Relaxed surfaces of Fe3Pd (Pm-3n)

Miller indices refer to the conventional cell with roughly a = 4.7 Å. A slab's termination, or an adsorbate's site, needn't be the most stable one. Unless it was free, the lattice is the bulk crystal's, which may come from another functional.

A (100) slab (12 Fe and 4 Pd atoms, net moment 36.1 μB), relaxed in RPBE with the first 8 atoms held:
16
Lattice="4.7707 0 0 0 4.7707 0 0 0 22.6287" pbc="T T F"
Pd 0 0 5.886
Fe 2.385 1.187 6.038
Fe 2.385 3.584 6.038
Fe 0 2.385 6.938
Fe 1.193 0 8.275
Fe 3.578 0 8.275
Pd 2.385 2.385 8.275
Fe 0 2.385 9.468
Pd 0 0 10.62
Fe 2.385 1.193 10.684
Fe 2.385 3.578 10.684
Fe 0 2.385 11.871
Fe 1.18 0 12.969
Fe 3.591 0 12.969
Pd 2.385 2.385 13.141
Fe 0 2.385 14.164

A (100) slab (12 Fe and 4 Pd atoms, net moment 36.1 μB), relaxed in RPBE with the first 8 atoms held:
16
Lattice="4.7707 0 0 0 4.7707 0 0 0 22.6287" pbc="T T F"
Fe 0 2.385 5.977
Pd 2.385 2.385 7.002
Fe 1.182 0 7.142
Fe 3.589 0 7.142
Fe 0 2.385 8.275
Pd 0 0 9.468
Fe 2.385 1.193 9.468
Fe 2.385 3.578 9.468
Fe 0 2.385 10.723
Fe 1.191 0 11.839
Fe 3.58 0 11.839
Pd 2.385 2.385 11.801
Fe 0 2.385 13.204
Fe 2.385 1.191 14.054
Fe 2.385 3.579 14.054
Pd 0 0 14.237

A (100) slab with H added as an adsorbate (24 Fe, 1 H and 8 Pd atoms, net moment 71.5 μB), relaxed in RPBE with the first 16 atoms held:
33
Lattice="4.7707 4.7707 0 -4.7707 4.7707 0 0 0 22.6287" pbc="T T F"
Fe 0 2.385 5.977
Fe 0 7.156 5.977
Pd -2.385 2.385 7.002
Pd 2.385 2.385 7.002
Fe -3.589 4.771 7.142
Fe -1.182 4.771 7.142
Fe 1.182 4.771 7.142
Fe 3.589 4.771 7.142
Fe 0 2.385 8.275
Fe 0 7.156 8.275
Pd 0 0 9.468
Fe -2.385 3.578 9.468
Fe 2.385 3.578 9.468
Pd 0 4.771 9.468
Fe -2.385 5.963 9.468
Fe 2.385 5.963 9.468
Fe -0.008 2.386 10.727
Fe -0.008 7.155 10.727
Pd 2.377 2.384 11.801
Fe -1.195 4.771 11.844
Fe 1.185 4.771 11.838
Fe 3.577 4.771 11.835
Pd 2.377 7.157 11.801
Fe -3.586 4.771 11.857
Fe -0.008 2.381 13.201
Fe -0.008 7.16 13.201
Fe 2.387 3.588 14.044
Fe 2.387 5.953 14.044
Fe -2.397 3.574 14.058
Fe -2.397 5.968 14.058
Pd -0.027 4.771 14.225
Pd -4.747 4.771 14.282
H 3.069 4.771 15.19

A (100) slab with H added as an adsorbate (24 Fe, 1 H and 8 Pd atoms, net moment 71.6 μB), relaxed in RPBE with the first 16 atoms held:
33
Lattice="4.7707 4.7707 0 -4.7707 4.7707 0 0 0 22.6287" pbc="T T F"
Fe 0 2.385 5.977
Fe 0 7.156 5.977
Pd -2.385 2.385 7.002
Pd 2.385 2.385 7.002
Fe -3.589 4.771 7.142
Fe -1.182 4.771 7.142
Fe 1.182 4.771 7.142
Fe 3.589 4.771 7.142
Fe 0 2.385 8.275
Fe 0 7.156 8.275
Pd 0 0 9.468
Fe -2.385 3.578 9.468
Fe 2.385 3.578 9.468
Pd 0 4.771 9.468
Fe -2.385 5.963 9.468
Fe 2.385 5.963 9.468
Fe 0.005 2.385 10.736
Fe -0.006 7.156 10.72
Pd -2.386 2.385 11.781
Pd 2.379 2.385 11.806
Fe -1.186 4.776 11.839
Fe 3.584 4.766 11.839
Fe -3.573 4.765 11.85
Fe 1.197 4.777 11.85
Fe -0.02 2.385 13.249
Fe 0.002 7.156 13.198
Fe -2.393 3.583 14.046
Fe 2.377 5.958 14.046
Fe 2.381 3.581 14.056
Fe -2.39 5.96 14.056
Pd 0.008 4.801 14.242
Pd 0.008 9.511 14.242
H -1.219 2.385 14.689

A (100) slab (24 Fe and 8 Pd atoms, net moment 71.9 μB), relaxed in RPBE with the first 16 atoms held:
32
Lattice="4.7707 4.7707 0 -4.7707 4.7707 0 0 0 22.6287" pbc="T T F"
Fe 0 2.385 5.977
Fe 0 7.156 5.977
Pd -2.385 2.385 7.002
Pd 2.385 2.385 7.002
Fe -3.589 4.771 7.142
Fe -1.182 4.771 7.142
Fe 1.182 4.771 7.142
Fe 3.589 4.771 7.142
Fe 0 2.385 8.275
Fe 0 7.156 8.275
Pd 0 0 9.468
Fe -2.385 3.578 9.468
Fe 2.385 3.578 9.468
Pd 0 4.771 9.468
Fe -2.385 5.963 9.468
Fe 2.385 5.963 9.468
Fe 0 2.385 10.725
Fe 0 7.156 10.725
Pd -2.385 2.385 11.802
Pd 2.386 2.385 11.802
Fe -3.58 4.771 11.842
Fe -1.19 4.771 11.842
Fe 1.19 4.771 11.841
Fe 3.58 4.771 11.842
Fe 0.001 2.385 13.206
Fe 0.001 7.157 13.206
Fe -2.384 3.579 14.056
Fe 2.387 3.579 14.055
Fe -2.384 5.962 14.056
Fe 2.387 5.962 14.055
Pd -4.769 4.771 14.24
Pd 0.002 4.771 14.239

A (100) slab with N added as an adsorbate (24 Fe, 1 N and 8 Pd atoms, net moment 69.9 μB), relaxed in RPBE with the first 16 atoms held:
33
Lattice="4.7707 4.7707 0 -4.7707 4.7707 0 0 0 22.6287" pbc="T T F"
Fe 0 2.385 5.977
Fe 0 7.156 5.977
Pd -2.385 2.385 7.002
Pd 2.385 2.385 7.002
Fe -3.589 4.771 7.142
Fe -1.182 4.771 7.142
Fe 1.182 4.771 7.142
Fe 3.589 4.771 7.142
Fe 0 2.385 8.275
Fe 0 7.156 8.275
Pd 0 0 9.468
Fe -2.385 3.578 9.468
Fe 2.385 3.578 9.468
Pd 0 4.771 9.468
Fe -2.385 5.963 9.468
Fe 2.385 5.963 9.468
Fe -0.033 7.156 10.712
Fe -0.021 2.385 10.763
Pd 2.377 2.385 11.8
Pd 2.321 7.156 11.752
Fe -3.581 4.791 11.854
Fe -1.189 4.762 11.851
Fe 1.19 4.75 11.854
Fe 3.582 4.78 11.851
Fe -0.024 7.156 13.202
Fe 0.074 2.385 13.293
Fe -2.352 3.61 13.977
Fe 2.419 5.932 13.977
Fe 2.398 3.588 14.059
Fe -2.372 5.954 14.059
Pd 0.047 4.846 14.271
Pd 0.047 9.466 14.271
N -1.209 2.385 14.648

A (100) slab with N added as an adsorbate (24 Fe, 1 N and 8 Pd atoms, net moment 69.9 μB), relaxed in RPBE with the first 16 atoms held:
33
Lattice="4.7707 4.7707 0 -4.7707 4.7707 0 0 0 22.6287" pbc="T T F"
Pd 0 0 5.886
Pd 0 4.771 5.886
Fe -2.385 3.584 6.038
Fe 2.385 3.584 6.038
Fe -2.385 5.958 6.038
Fe 2.385 5.958 6.038
Fe 0 2.385 6.938
Fe 0 7.156 6.938
Pd -2.385 2.385 8.275
Pd 2.385 2.385 8.275
Fe -3.578 4.771 8.275
Fe -1.193 4.771 8.275
Fe 1.193 4.771 8.275
Fe 3.578 4.771 8.275
Fe 0 2.385 9.468
Fe 0 7.156 9.468
Pd 0 0 10.603
Pd 0 4.77 10.622
Fe -2.391 3.576 10.666
Fe 2.391 3.576 10.666
Fe -2.391 5.964 10.665
Fe 2.391 5.964 10.665
Fe 0 2.322 11.902
Fe 0 7.219 11.902
Fe -3.568 4.771 12.918
Fe -1.224 4.77 12.919
Fe 1.224 4.77 12.919
Fe 3.568 4.771 12.918
Pd -2.386 2.385 13.095
Pd 2.386 2.385 13.095
Fe 0 2.928 14.175
Fe 0 6.612 14.175
N 0 4.77 14.383

A (100) slab (24 Fe and 8 Pd atoms, net moment 72 μB), relaxed in RPBE with the first 16 atoms held:
32
Lattice="4.7707 4.7707 0 -4.7707 4.7707 0 0 0 22.6287" pbc="T T F"
Pd 0 0 5.886
Pd 0 4.771 5.886
Fe -2.385 3.584 6.038
Fe 2.385 3.584 6.038
Fe -2.385 5.958 6.038
Fe 2.385 5.958 6.038
Fe 0 2.385 6.938
Fe 0 7.156 6.938
Pd -2.385 2.385 8.275
Pd 2.385 2.385 8.275
Fe -3.578 4.771 8.275
Fe -1.193 4.771 8.275
Fe 1.193 4.771 8.275
Fe 3.578 4.771 8.275
Fe 0 2.385 9.468
Fe 0 7.156 9.468
Pd 0 0 10.619
Pd 0 4.771 10.619
Fe -2.386 3.578 10.685
Fe 2.386 3.578 10.685
Fe -2.386 5.964 10.684
Fe 2.386 5.964 10.684
Fe 0 2.386 11.874
Fe 0 7.156 11.874
Fe -3.592 4.77 12.969
Fe -1.178 4.77 12.969
Fe 1.178 4.77 12.969
Fe 3.592 4.77 12.969
Pd -2.385 7.155 13.141
Pd 2.385 7.155 13.141
Fe 0 2.384 14.166
Fe 0 7.158 14.166
